Relaxed structures from a DFT study of these cases:
- HfCl4 adsorbed on a full inhibitor layer of butyltrihydroxysilane (bound by Si(nBu)(OH)3 → SiC4H11O3* + ½ H2; 5.4 per nm²) on bare W(110)
- the reaction [C4H11O3Si]H* + HfCl4 → [C4H11O3Si]HfCl3* + HCl at a full inhibitor layer of butyltrihydroxysilane (bound by Si(nBu)(OH)3 → SiC4H11O3* + ½ H2; 5.4 per nm²) on bare W(110)
- the reaction HfCl4 → HfCl3* + Cl* at a full inhibitor layer of butyltrihydroxysilane (bound by Si(nBu)(OH)3 → SiC4H11O3* + ½ H2; 5.4 per nm²) on bare W(110)
- HfCl4 adsorbed on a full inhibitor layer of butyltrihydroxysilane (bound by Si(nBu)(OH)3 → SiC4H11O3* + ½ H2; 5.4 per nm²), less one molecule per cell, on bare W(110)
- the reaction [C4H10O3Si]H* + HfCl4 → [C4H10O3Si]HfCl3* + HCl at a full inhibitor layer of butyltrihydroxysilane (bound by Si(nBu)(OH)3 → SiC4H11O3* + ½ H2; 5.4 per nm²), less one molecule per cell, on bare W(110)
- the reaction HfCl4 → HfCl3* + Cl* at a full inhibitor layer of butyltrihydroxysilane (bound by Si(nBu)(OH)3 → SiC4H11O3* + ½ H2; 5.4 per nm²), less one molecule per cell, on bare W(110)

They can include metastable forms and reference structures, such as a clean host or a free molecule. Learned potentials proposed many of the starting structures, and made any amorphous part.

A slab (C32Cl4H88HfO24Si8W84), relaxed in r2SCAN+rVV10 with the first 42 atoms held:
241
Lattice="12.9382 0 0 -5.9863 11.47 0 0 0 32.5" pbc="T T F"
W 3.862 0.273 6
W 11.586 0.819 6
W 6.373 1.365 6
W 1.159 1.912 6
W 8.883 2.458 6
W 3.669 3.004 6
W -1.545 3.55 6
W 6.179 4.096 6
W 0.965 4.643 6
W 8.69 5.189 6
W 3.476 5.735 6
W -1.738 6.281 6
W 5.986 6.827 6
W 0.772 7.374 6
W 8.497 7.92 6
W 3.283 8.466 6
W -1.931 9.012 6
W 5.793 9.558 6
W 0.579 10.104 6
W -4.635 10.651 6
W 3.09 11.197 6
W 0 0 8.235
W 7.724 0.546 8.235
W 2.51 1.092 8.235
W 10.235 1.639 8.235
W 5.021 2.185 8.235
W -0.193 2.731 8.235
W 7.531 3.277 8.235
W 2.317 3.823 8.235
W 10.042 4.37 8.235
W 4.828 4.916 8.235
W -0.386 5.462 8.235
W 7.338 6.008 8.235
W 2.124 6.554 8.235
W -3.09 7.101 8.235
W 4.635 7.647 8.235
W -0.579 8.193 8.235
W 7.145 8.739 8.235
W 1.931 9.285 8.235
W -3.283 9.832 8.235
W 4.441 10.378 8.235
W -0.772 10.924 8.235
W 3.278 8.474 10.435
W 3.855 0.247 10.471
W 11.596 0.829 10.457
W 6.385 1.364 10.468
W 1.172 1.913 10.466
W 8.888 2.472 10.461
W 3.672 2.99 10.46
W -1.539 3.563 10.466
W 6.187 4.097 10.472
W 0.966 4.644 10.468
W 8.686 5.186 10.475
W 3.478 5.73 10.452
W -1.746 6.284 10.482
W 5.985 6.823 10.457
W 0.758 7.375 10.459
W 8.499 7.923 10.498
W -1.943 9.001 10.486
W 5.794 9.56 10.461
W 0.57 10.101 10.462
W -4.626 10.649 10.484
W 3.093 11.207 10.467
W 7.768 0.568 12.625
W 10.275 1.674 12.65
W 5.03 2.133 12.61
W -0.148 2.728 12.637
W 4.831 4.884 12.627
W 2.127 6.578 12.605
W 4.597 7.655 12.632
W 7.089 8.771 12.646
W 1.923 9.295 12.644
W 4.43 10.416 12.628
W -0.761 10.878 12.643
W -5.983 11.468 12.637
W 2.52 1.094 12.688
W 7.514 3.302 12.712
W 2.335 3.836 12.681
W 10.048 4.375 12.654
W -0.35 5.447 12.689
W 7.263 6.028 12.688
W -3.119 7.094 12.701
W -0.589 8.154 12.669
W -3.306 9.811 12.803
O 4.5 7.517 14.696
O 1.955 9.395 14.724
O 2.498 1.294 14.811
O -0.093 2.529 14.84
O 7.296 3.21 14.828
O 2.395 4.02 14.83
O 7.025 6.261 14.797
O 2.231 6.665 14.772
O -3.526 9.754 14.846
O 10.428 1.759 14.861
O 4.969 2.013 14.898
O 10.073 4.263 14.883
O 4.843 4.624 14.907
O 0.035 5.332 14.874
H 8.368 6.785 14.925
H 3.203 7.004 14.937
O -0.371 8.249 14.937
O 4.176 10.508 14.902
O -0.469 10.803 14.878
O 8.015 0.721 14.996
H 7.75 1.703 15.038
H 3.973 1.914 15.022
H -1.046 2.215 15.004
H 3.842 4.365 14.984
O -3.537 6.828 15.001
O 6.73 8.79 14.983
H 3.386 9.862 14.968
H -5.088 10.726 14.968
O -5.752 11.462 14.982
H 10.086 3.278 15.089
H 6.122 9.547 15.066
H 5.586 0.253 15.194
Si 1.01 1.427 15.426
Si 5.814 3.371 15.434
Si 1.594 5.294 15.421
Si 5.956 7.339 15.371
H -1.248 8.237 15.362
Si 0.53 9.574 15.419
Si 9.61 0.512 15.469
H -0.655 5.637 15.533
Si 9.778 5.504 15.903
H 3.295 0.322 16.113
Si -3.27 9.741 16.419
O -1.713 5.917 16.563
H -1.74 6.84 16.882
O -2.129 8.595 16.91
O -2.592 11.17 16.862
H 7.654 5.472 17.055
C 5.627 7.12 17.189
C 9.816 0.368 17.309
C 1.108 1.693 17.265
C 5.805 3.306 17.294
C 8.649 5.112 17.307
C 1.79 5.436 17.278
H 5.065 6.177 17.259
H 3.892 8.413 17.3
C 0.761 9.749 17.272
H 10.873 0.09 17.433
H 7.19 0.372 17.383
H 2.02 2.28 17.409
H -0.378 3.268 17.367
H 3.666 3.421 17.387
H 8.551 4.026 17.379
H 2.724 6.008 17.39
H 7.404 10.073 17.357
H 5.483 0.014 17.495
H 4.285 1.792 17.511
H 7.909 8.402 17.469
H -1.484 9.019 17.49
H 1.806 9.473 17.463
H 6.608 2.64 17.628
H 0.297 6.968 17.575
C -4.678 9.43 17.587
H 3.283 10.952 17.649
H 6.045 4.29 17.701
H 2 4.447 17.691
H 1.319 0.739 17.751
C 4.463 2.819 17.836
H 6.541 6.956 17.763
H 0.208 8.996 17.845
H 5.379 9.169 17.837
C 0.483 11.154 17.826
H 10.06 2.436 17.913
C 4.818 8.228 17.863
H 12.018 1.718 17.964
C -0.063 2.394 17.95
H 8.44 1.823 18.147
C 0.681 6.09 18.104
C 9.497 1.548 18.226
H -0.158 5.397 18.168
H 9.364 6.756 18.541
C 9.13 5.688 18.645
H 10.079 5.212 18.923
C -4.215 9.665 19.032
H -3.82 10.681 19.132
H 3.65 4.929 19.342
H 3.826 7.003 19.313
C 4.482 7.876 19.308
H -3.373 9 19.267
C 0.24 2.835 19.384
C 4.319 2.877 19.354
H 1.04 3.584 19.366
C 0.526 11.245 19.352
C 1.057 6.52 19.518
H 1.696 7.408 19.476
H 6.692 0.816 19.647
H 3.372 2.403 19.632
H 7.235 6.112 19.568
H 2.943 9.372 19.559
H 10.875 0.942 19.746
C 9.822 1.232 19.682
H -0.972 9.716 19.75
H 1.374 10.673 19.739
H -1.613 11.355 19.66
H 5.11 2.283 19.824
H -0.641 3.346 19.79
H 7.802 4.48 19.833
H 5.332 4.753 19.843
C 8.133 5.522 19.785
H -0.854 7.509 19.827
H 5.394 7.559 19.822
H 6.771 10.075 19.82
C 4.343 4.295 19.896
H 9.252 0.35 19.984
H 1.569 1.226 19.987
H 1.645 5.739 20.011
H 7.286 8.413 20.016
C -0.763 10.76 20.001
C 3.835 9.012 20.078
C 7.635 9.449 20.074
H 4.517 9.858 20.178
C 0.649 1.708 20.321
H 10.059 3.284 20.332
C -0.188 6.812 20.347
H -0.118 0.932 20.381
H -0.761 5.897 20.519
C 9.537 2.375 20.638
H 8.47 2.603 20.667
H 4.009 4.322 20.938
C 8.719 5.952 21.121
H 9.123 6.966 21.056
H 3.532 8.702 21.081
H -0.718 10.821 21.091
H 0.823 2.081 21.332
H 0.055 7.247 21.319
H 9.537 5.292 21.421
C -4.837 9.756 21.49
H -4.529 10.799 21.585
H 9.849 2.136 21.657
H -3.98 9.136 21.764
H 7.972 5.944 21.916
H 7.312 9.57 22.222
Cl 6.306 2.987 22.595
Cl 5.149 6.636 22.699
Cl 2.641 3.821 23.342
Hf 4.843 4.506 23.546
Cl 5.327 4.594 25.793

A slab (C32Cl4H88HfO24Si8W84), relaxed in r2SCAN+rVV10 with the first 42 atoms held:
241
Lattice="12.9382 0 0 -5.9863 11.47 0 0 0 32.5" pbc="T T F"
W 3.862 0.273 6
W 11.586 0.819 6
W 6.373 1.365 6
W 1.159 1.912 6
W 8.883 2.458 6
W 3.669 3.004 6
W -1.545 3.55 6
W 6.179 4.096 6
W 0.965 4.643 6
W 8.69 5.189 6
W 3.476 5.735 6
W -1.738 6.281 6
W 5.986 6.827 6
W 0.772 7.374 6
W 8.497 7.92 6
W 3.283 8.466 6
W -1.931 9.012 6
W 5.793 9.558 6
W 0.579 10.104 6
W -4.635 10.651 6
W 3.09 11.197 6
W 0 0 8.235
W 7.724 0.546 8.235
W 2.51 1.092 8.235
W 10.235 1.639 8.235
W 5.021 2.185 8.235
W -0.193 2.731 8.235
W 7.531 3.277 8.235
W 2.317 3.823 8.235
W 10.042 4.37 8.235
W 4.828 4.916 8.235
W -0.386 5.462 8.235
W 7.338 6.008 8.235
W 2.124 6.554 8.235
W -3.09 7.101 8.235
W 4.635 7.647 8.235
W -0.579 8.193 8.235
W 7.145 8.739 8.235
W 1.931 9.285 8.235
W -3.283 9.832 8.235
W 4.441 10.378 8.235
W -0.772 10.924 8.235
W 3.285 8.479 10.441
W 3.862 0.255 10.462
W 11.592 0.815 10.464
W 6.38 1.363 10.472
W 1.164 1.911 10.463
W 8.885 2.468 10.458
W 3.67 2.998 10.452
W -1.538 3.562 10.463
W 6.182 4.092 10.468
W 0.965 4.648 10.468
W 8.688 5.187 10.475
W 3.478 5.731 10.451
W -1.746 6.286 10.489
W 5.987 6.825 10.454
W 0.754 7.376 10.458
W 8.502 7.917 10.488
W -1.94 9.003 10.498
W 5.796 9.562 10.464
W 0.567 10.105 10.469
W -4.63 10.641 10.479
W 3.094 11.208 10.47
W 7.767 0.571 12.638
W 2.509 1.098 12.616
W 10.273 1.661 12.637
W 5.018 2.146 12.613
W -0.15 2.734 12.628
W 10.055 4.366 12.646
W 4.837 4.88 12.629
W 7.273 6.026 12.637
W 2.129 6.576 12.602
W 4.612 7.652 12.636
W 7.102 8.762 12.643
W 1.92 9.294 12.601
W 7.516 3.295 12.711
W 2.339 3.843 12.683
W -0.347 5.455 12.69
W -3.117 7.081 12.741
W -0.591 8.164 12.697
W -3.303 9.812 12.706
W 4.424 10.405 12.704
W -0.755 10.902 12.706
W 6.95 11.451 12.692
O 4.524 7.5 14.71
O 2.382 1.286 14.803
O 10.433 1.764 14.823
O -0.12 2.579 14.849
O 7.355 3.245 14.825
O 2.411 4.014 14.835
O 10.053 4.175 14.839
O 2.245 6.666 14.759
O 1.922 9.404 14.763
O 4.182 10.494 14.811
O -0.476 10.941 14.85
O 5 2.005 14.885
O 4.885 4.573 14.917
O 0.056 5.354 14.866
O 7.016 6.285 14.861
H 3.209 6.992 14.939
O -0.326 8.305 14.94
O -3.687 9.948 14.916
H -4.541 10.487 14.87
O -5.806 11.457 14.891
O 8.075 0.695 14.997
H 5.341 1.064 15.012
H -1.087 2.27 14.965
H 10.082 3.169 15.027
H 3.889 4.331 15.004
H 7.991 6.579 14.996
O -3.481 6.708 14.988
O 6.816 8.797 14.99
H 2.851 9.767 14.979
H 7.826 1.664 15.07
H 3.114 1.834 15.135
H 6.433 9.685 15.143
Si 9.695 0.448 15.425
Si 0.842 1.355 15.44
Si 5.874 3.333 15.441
Si 1.611 5.297 15.416
Si 5.954 7.44 15.42
H -1.177 8.237 15.439
Si 0.441 9.72 15.417
H -0.655 5.498 15.558
Si 9.779 5.388 15.883
H -2.909 7.724 15.868
H -1.641 11.17 16.188
O -2.41 8.352 16.515
Si -3.237 9.77 16.496
O -1.693 5.623 16.621
O -2.281 11.01 16.916
H 7.627 5.373 17.031
H -1.619 6.455 17.107
C 1.126 1.709 17.246
H 1.97 2.408 17.197
C 5.701 7.2 17.238
C 9.951 0.328 17.263
C 5.835 3.255 17.3
C 8.631 5.048 17.291
C 1.822 5.477 17.266
H 5.177 6.236 17.322
C 0.568 9.775 17.277
H 11.021 0.085 17.358
H 3.701 3.439 17.401
H 8.563 3.963 17.414
H 2.75 6.064 17.352
H 3.953 8.466 17.433
H 4.257 1.784 17.472
H -0.419 3.194 17.468
H -5.412 10.39 17.52
H 7.518 0.198 17.574
H 5.782 0.3 17.57
H 6.621 2.574 17.647
H 0.304 6.996 17.557
H 7.849 8.675 17.574
H 1.448 9.187 17.572
H 3.457 10.895 17.621
H 6.083 4.232 17.718
H 2.054 4.504 17.702
H -0.299 9.231 17.668
C -4.624 9.655 17.711
H 1.53 0.833 17.758
C 4.477 2.793 17.827
H 6.654 7.055 17.754
H 10.2 2.39 17.874
C 0.633 11.164 17.919
C 0.002 2.363 18.047
C 4.895 8.275 17.966
H 5.442 9.224 17.95
H 8.57 1.796 18.078
C 0.721 6.138 18.099
C 9.623 1.508 18.176
H -0.807 1.646 18.185
H -0.09 5.418 18.221
H 9.272 6.76 18.48
C 9.09 5.683 18.611
H 10.058 5.255 18.899
C -4.1 9.781 19.146
C 4.347 2.814 19.348
H 1.304 3.533 19.306
H -3.303 9.045 19.315
H -3.621 10.756 19.279
C 0.432 2.88 19.423
H 3.66 4.865 19.396
H 3.957 6.997 19.408
H 1.792 7.488 19.388
C 4.598 7.882 19.408
C 0.601 11.151 19.447
C 1.136 6.618 19.483
C 9.912 1.184 19.639
H 3.411 2.318 19.624
H 7.191 6.051 19.56
H 4.466 0.021 19.697
H 10.938 0.807 19.715
H 3.071 9.383 19.685
H -1.077 9.794 19.685
H 6.876 0.674 19.817
H 5.153 2.221 19.792
H -0.365 3.513 19.83
H 7.816 4.439 19.817
C 8.111 5.492 19.764
H -0.734 7.671 19.792
H 1.359 10.457 19.825
H 9.271 0.353 19.946
C 4.358 4.218 19.93
H 5.344 4.685 19.887
H 5.527 7.571 19.896
H 1.523 1.106 20.041
H 1.72 5.843 19.991
H 6.935 10.283 19.995
C -0.758 10.781 20.021
H 7.346 8.584 20.113
C 3.949 8.997 20.207
C 7.762 9.594 20.205
H 10.307 3.222 20.258
C -0.082 6.973 20.326
H 4.638 9.833 20.343
C 0.762 1.786 20.427
H -0.675 6.08 20.546
C 9.718 2.359 20.58
H 8.671 2.667 20.608
H -0.119 1.188 20.669
H 4.031 4.211 20.974
H 9.057 6.972 21.03
C 8.705 5.939 21.091
H -0.742 10.768 21.113
H 3.628 8.659 21.194
H 0.193 7.437 21.275
H 1.143 2.207 21.36
H 9.56 5.315 21.364
H 10.014 2.112 21.602
C -4.66 9.815 21.619
H -3.824 9.146 21.84
H -4.303 10.839 21.751
H 7.978 5.885 21.902
H 7.501 9.63 22.363
Cl 6.524 3.031 22.583
Cl 5.154 6.587 22.778
Cl 2.88 3.623 23.546
Hf 5.038 4.447 23.644
Cl 5.645 4.558 25.859

A slab (C32H88O24Si8W84), relaxed in r2SCAN+rVV10 with the first 42 atoms held:
236
Lattice="12.9382 0 0 -5.9863 11.47 0 0 0 30" pbc="T T F"
W 3.862 0.273 6
W 11.586 0.819 6
W 6.373 1.365 6
W 1.159 1.912 6
W 8.883 2.458 6
W 3.669 3.004 6
W -1.545 3.55 6
W 6.179 4.096 6
W 0.965 4.643 6
W 8.69 5.189 6
W 3.476 5.735 6
W -1.738 6.281 6
W 5.986 6.827 6
W 0.772 7.374 6
W 8.497 7.92 6
W 3.283 8.466 6
W -1.931 9.012 6
W 5.793 9.558 6
W 0.579 10.104 6
W -4.635 10.651 6
W 3.09 11.197 6
W 0 0 8.235
W 7.724 0.546 8.235
W 2.51 1.092 8.235
W 10.235 1.639 8.235
W 5.021 2.185 8.235
W -0.193 2.731 8.235
W 7.531 3.277 8.235
W 2.317 3.823 8.235
W 10.042 4.37 8.235
W 4.828 4.916 8.235
W -0.386 5.462 8.235
W 7.338 6.008 8.235
W 2.124 6.554 8.235
W -3.09 7.101 8.235
W 4.635 7.647 8.235
W -0.579 8.193 8.235
W 7.145 8.739 8.235
W 1.931 9.285 8.235
W -3.283 9.832 8.235
W 4.441 10.378 8.235
W -0.772 10.924 8.235
W 3.284 8.479 10.441
W 3.862 0.255 10.462
W 11.592 0.815 10.464
W 6.38 1.363 10.473
W 1.164 1.911 10.462
W 8.885 2.468 10.458
W 3.67 2.997 10.453
W -1.538 3.562 10.463
W 6.182 4.093 10.468
W 0.965 4.648 10.468
W 8.687 5.187 10.474
W 3.478 5.731 10.451
W -1.746 6.286 10.489
W 5.986 6.825 10.455
W 0.754 7.376 10.459
W 8.502 7.918 10.488
W -1.939 9.003 10.497
W 5.796 9.563 10.464
W 0.567 10.105 10.469
W -4.63 10.641 10.479
W 3.093 11.208 10.471
W 7.767 0.572 12.638
W 2.508 1.099 12.617
W 10.272 1.661 12.636
W 5.018 2.145 12.614
W -0.151 2.734 12.629
W 10.056 4.367 12.647
W 4.838 4.88 12.629
W 7.272 6.027 12.637
W 2.129 6.576 12.603
W 4.612 7.653 12.636
W 7.102 8.763 12.642
W 1.92 9.294 12.601
W 7.516 3.296 12.711
W 2.34 3.841 12.68
W -0.346 5.455 12.691
W -3.117 7.083 12.739
W -0.592 8.163 12.697
W -3.303 9.814 12.706
W 4.422 10.406 12.704
W -0.756 10.902 12.705
W 6.949 11.451 12.691
O 4.522 7.503 14.713
O 2.381 1.285 14.806
O 10.432 1.766 14.827
O -0.123 2.58 14.848
O 7.355 3.245 14.828
O 2.416 4.006 14.838
O 10.059 4.175 14.839
O 2.247 6.663 14.76
O 1.921 9.403 14.765
O 4.18 10.495 14.813
O 4.999 2.005 14.885
O 4.885 4.574 14.919
O 0.061 5.349 14.869
O 7.013 6.287 14.863
H 3.212 6.992 14.938
O -0.327 8.303 14.94
O -3.691 9.95 14.915
H -4.546 10.489 14.87
O -0.479 10.94 14.854
O -5.808 11.457 14.894
O 8.073 0.696 15.003
H 5.338 1.063 15.013
H -1.091 2.268 14.964
H 10.085 3.166 15.025
H 3.889 4.329 15.003
H 7.99 6.58 14.996
O -3.485 6.709 14.99
O 6.813 8.799 14.994
H 2.851 9.769 14.979
H 7.824 1.666 15.072
H 3.099 1.855 15.131
H 6.425 9.686 15.142
Si 9.693 0.449 15.426
Si 0.84 1.356 15.436
Si 5.872 3.331 15.441
Si 1.617 5.292 15.415
Si 5.951 7.442 15.42
H -1.181 8.238 15.434
Si 0.439 9.719 15.415
H -0.649 5.502 15.558
Si 9.784 5.388 15.879
H -2.918 7.724 15.864
H -1.642 11.173 16.19
O -2.416 8.351 16.515
Si -3.239 9.772 16.493
O -1.692 5.638 16.619
O -2.28 11.008 16.919
H 7.634 5.36 17.025
H -1.626 6.483 17.085
C 1.122 1.714 17.243
H 1.962 2.418 17.197
C 5.705 7.192 17.24
C 9.952 0.322 17.264
C 5.836 3.248 17.301
C 8.639 5.038 17.287
C 1.83 5.475 17.266
H 5.19 6.223 17.318
C 0.566 9.762 17.277
H 11.023 0.085 17.358
H 8.573 3.952 17.404
H 2.758 6.063 17.354
H 4.23 1.81 17.473
H -0.436 3.187 17.46
H 3.71 3.479 17.462
H 0.311 6.996 17.541
H 3.952 8.447 17.466
H -5.416 10.397 17.506
H 7.523 0.177 17.593
H 5.788 0.288 17.59
H 6.618 2.555 17.636
H 7.843 8.682 17.571
H 1.445 9.169 17.567
H 3.464 10.882 17.617
H 6.105 4.221 17.718
H 2.061 4.505 17.707
H 6.664 7.049 17.745
H -0.303 9.218 17.662
C -4.629 9.662 17.705
H 1.53 0.841 17.755
H 10.187 2.38 17.895
C 4.481 2.804 17.85
C 0.635 11.144 17.931
C -0.008 2.361 18.041
C 4.898 8.251 17.99
H 5.441 9.203 17.989
H 8.56 1.777 18.084
C 0.723 6.138 18.088
C 9.614 1.492 18.186
H -0.812 1.638 18.179
H -0.09 5.42 18.205
H 9.269 6.747 18.486
C 9.087 5.67 18.612
H 10.053 5.242 18.909
C -4.111 9.795 19.14
H 1.275 3.552 19.299
H -3.321 9.053 19.32
H -3.626 10.767 19.269
C 4.396 2.785 19.375
C 0.412 2.887 19.417
H 3.964 6.947 19.408
H 1.782 7.492 19.384
C 4.609 7.829 19.426
H 7.166 6.012 19.507
C 1.125 6.622 19.475
C 0.603 11.113 19.459
C 9.896 1.158 19.648
H 3.614 4.782 19.626
H 4.471 0.003 19.698
H 10.934 0.819 19.733
H 3.471 2.278 19.668
C 8.087 5.471 19.743
H -1.09 9.773 19.683
H 6.891 0.626 19.841
H 5.217 2.176 19.769
H -0.395 3.509 19.822
H 7.808 4.414 19.793
H 5.362 4.69 19.795
H -0.751 7.669 19.756
H 3.077 9.315 19.767
H 1.35 10.403 19.83
H 9.282 0.3 19.934
H 5.54 7.502 19.901
H 1.536 1.136 20.042
C 4.43 4.166 20.01
H 1.705 5.848 19.99
H 6.927 10.322 19.981
C -0.763 10.755 20.025
H 7.317 8.619 20.107
C 7.745 9.624 20.196
H 10.198 3.204 20.296
C -0.102 6.978 20.303
C 3.973 8.927 20.259
C 0.76 1.802 20.424
H 4.658 9.766 20.39
H -0.693 6.085 20.523
C 9.647 2.311 20.605
H 8.587 2.574 20.635
H -0.11 1.187 20.665
H 8.957 6.976 21.035
H 4.325 4.114 21.096
C 8.625 5.936 21.088
H -0.755 10.738 21.118
H 3.68 8.57 21.249
H 0.16 7.452 21.251
H 1.13 2.232 21.358
H 9.484 5.333 21.395
H 9.954 2.064 21.623
C -4.677 9.847 21.61
H -4.303 10.866 21.732
H -3.851 9.168 21.837
H 7.87 5.866 21.873
H 7.481 9.684 22.355

A slab (C32H88O24Si8W84), relaxed in r2SCAN+rVV10 with the first 42 atoms held:
236
Lattice="12.9382 0 0 -5.9863 11.47 0 0 0 30" pbc="T T F"
W 3.862 0.273 6
W 11.586 0.819 6
W 6.373 1.365 6
W 1.159 1.912 6
W 8.883 2.458 6
W 3.669 3.004 6
W -1.545 3.55 6
W 6.179 4.096 6
W 0.965 4.643 6
W 8.69 5.189 6
W 3.476 5.735 6
W -1.738 6.281 6
W 5.986 6.827 6
W 0.772 7.374 6
W 8.497 7.92 6
W 3.283 8.466 6
W -1.931 9.012 6
W 5.793 9.558 6
W 0.579 10.104 6
W -4.635 10.651 6
W 3.09 11.197 6
W 0 0 8.235
W 7.724 0.546 8.235
W 2.51 1.092 8.235
W 10.235 1.639 8.235
W 5.021 2.185 8.235
W -0.193 2.731 8.235
W 7.531 3.277 8.235
W 2.317 3.823 8.235
W 10.042 4.37 8.235
W 4.828 4.916 8.235
W -0.386 5.462 8.235
W 7.338 6.008 8.235
W 2.124 6.554 8.235
W -3.09 7.101 8.235
W 4.635 7.647 8.235
W -0.579 8.193 8.235
W 7.145 8.739 8.235
W 1.931 9.285 8.235
W -3.283 9.832 8.235
W 4.441 10.378 8.235
W -0.772 10.924 8.235
W 3.279 8.473 10.437
W 3.855 0.248 10.472
W 11.594 0.829 10.458
W 6.385 1.363 10.468
W 1.171 1.913 10.465
W 8.888 2.471 10.462
W 3.671 2.991 10.46
W -1.54 3.563 10.465
W 6.187 4.096 10.473
W 0.966 4.644 10.468
W 8.686 5.185 10.473
W 3.478 5.73 10.454
W -1.746 6.284 10.48
W 5.984 6.823 10.458
W 0.76 7.375 10.459
W 8.498 7.924 10.497
W -1.944 9.003 10.485
W 5.794 9.56 10.462
W 0.569 10.101 10.462
W -4.627 10.649 10.483
W 3.092 11.206 10.468
W 7.766 0.566 12.626
W 5.029 2.133 12.609
W -0.151 2.728 12.635
W 4.833 4.883 12.629
W 2.129 6.578 12.609
W 4.598 7.652 12.639
W 7.091 8.77 12.646
W 1.924 9.293 12.643
W 4.429 10.416 12.63
W -0.76 10.877 12.644
W -5.985 11.468 12.637
W 2.517 1.096 12.685
W 10.271 1.675 12.653
W 7.516 3.3 12.713
W 2.334 3.837 12.682
W 10.05 4.374 12.652
W -0.35 5.448 12.684
W 7.267 6.026 12.685
W -3.119 7.097 12.696
W -0.588 8.155 12.662
W -3.304 9.817 12.801
O 4.509 7.509 14.714
O 1.956 9.384 14.718
O 2.492 1.303 14.814
O -0.105 2.53 14.835
O 7.297 3.202 14.834
O 2.389 4.021 14.831
O 7.043 6.256 14.787
O 2.225 6.662 14.787
O 10.418 1.76 14.882
O 4.959 2.007 14.884
O 10.11 4.282 14.884
O 4.851 4.62 14.924
O 0.025 5.332 14.868
H 8.377 6.788 14.915
O -0.386 8.235 14.924
O -3.504 9.787 14.852
O 4.174 10.51 14.908
O -0.47 10.785 14.898
O 8.001 0.717 15.005
H 7.742 1.702 15.038
H 3.961 1.91 15.001
H -1.058 2.215 15.003
H 3.851 4.37 14.999
O -3.528 6.846 14.994
H 3.196 6.993 14.951
O 6.739 8.785 14.985
H 3.395 9.857 14.973
H -5.091 10.727 14.961
O -5.758 11.46 14.973
H 10.098 3.3 15.097
H 6.124 9.537 15.061
H 5.596 0.233 15.212
H -1.274 8.253 15.322
Si 0.999 1.427 15.414
Si 5.812 3.353 15.433
Si 1.58 5.288 15.425
Si 5.972 7.328 15.369
Si 0.531 9.547 15.413
Si 9.594 0.51 15.479
H -0.648 5.679 15.522
Si 9.808 5.53 15.895
H 3.306 0.395 16.159
Si -3.26 9.803 16.426
O -1.7 5.98 16.568
H -1.749 6.912 16.864
O -2.131 8.651 16.935
O -2.584 11.227 16.893
H 7.665 5.337 16.988
H 3.658 2.939 17.157
H 5.252 6.05 17.244
C 5.71 7.048 17.19
C 9.767 0.317 17.322
C 1.062 1.681 17.256
H -0.511 3.167 17.341
C 5.798 3.178 17.284
H 8.689 3.984 17.347
C 8.682 5.077 17.276
C 1.753 5.39 17.286
C 0.777 9.642 17.267
H 7.387 10.121 17.324
H 1.931 2.322 17.431
H 2.67 5.985 17.418
H 3.882 8.195 17.385
H 7.905 8.456 17.411
H 1.831 9.391 17.438
H 10.817 0.017 17.455
H 7.13 0.264 17.489
H 6.172 2.162 17.467
H -1.501 9.061 17.538
C -4.694 9.483 17.561
H 3.219 10.89 17.608
H -0.55 11.32 17.598
H 1.321 0.738 17.738
H 2.008 4.393 17.651
H 6.658 6.955 17.725
H 6.494 3.849 17.784
H 0.258 6.884 17.763
H 0.247 8.832 17.779
H 11.956 1.574 17.884
C -0.167 2.298 17.915
C 4.395 3.325 17.869
C 4.822 8.045 17.932
C 0.451 10.999 17.901
H 9.995 2.356 18.031
H 4.173 4.39 17.976
H 5.311 9.026 17.963
H 8.379 1.72 18.238
H -0.186 5.264 18.202
C 0.656 5.957 18.185
C 9.44 1.449 18.298
C 9.052 5.685 18.633
H 9.099 6.78 18.565
H 10.064 5.366 18.914
C -4.269 9.683 19.02
H 4.287 1.556 19.08
C 4.175 2.639 19.213
H -3.906 10.707 19.164
H 3.912 6.673 19.311
H -3.415 9.033 19.252
C 0.061 2.727 19.365
H 0.784 3.548 19.381
C 4.516 7.586 19.356
C 0.517 11.014 19.427
H 3.136 2.801 19.521
H 7.079 5.668 19.495
C 1.099 6.235 19.618
H 1.703 7.146 19.641
C 9.786 1.055 19.731
H 7.985 4.196 19.733
C 8.078 5.285 19.733
H 2.908 8.998 19.683
H 6.521 0.582 19.774
H 10.855 0.821 19.771
H -0.874 3.141 19.759
H 5.45 7.298 19.849
H -0.703 9.243 19.767
H 6.689 10.009 19.781
H 1.454 10.561 19.764
H -1.605 10.762 19.78
H 7.245 8.356 19.912
H 9.271 0.122 19.973
H 1.552 1.279 19.997
H 1.756 5.429 19.968
C 7.565 9.397 20.026
H 6.15 2.944 20.06
C -0.661 10.294 20.07
H -0.807 7.108 20.188
C 3.812 8.646 20.186
H -0.103 0.754 20.271
C 0.558 1.623 20.287
C 5.105 3.138 20.308
H 4.458 9.515 20.334
H 5 4.218 20.448
H 9.911 3.067 20.535
C -0.088 6.373 20.563
H -0.621 5.423 20.654
C 9.451 2.106 20.776
H 8.372 2.266 20.844
C 8.506 5.765 21.111
H 8.601 6.853 21.136
H 3.52 8.271 21.17
H -0.598 10.303 21.159
H 0.62 1.973 21.32
H 4.894 2.652 21.263
H 9.478 5.346 21.387
C -4.943 9.655 21.463
H 0.216 6.687 21.563
H -4.674 10.703 21.608
H -4.065 9.056 21.722
H 9.803 1.808 21.766
H 7.787 5.475 21.88
H 7.204 9.409 22.174
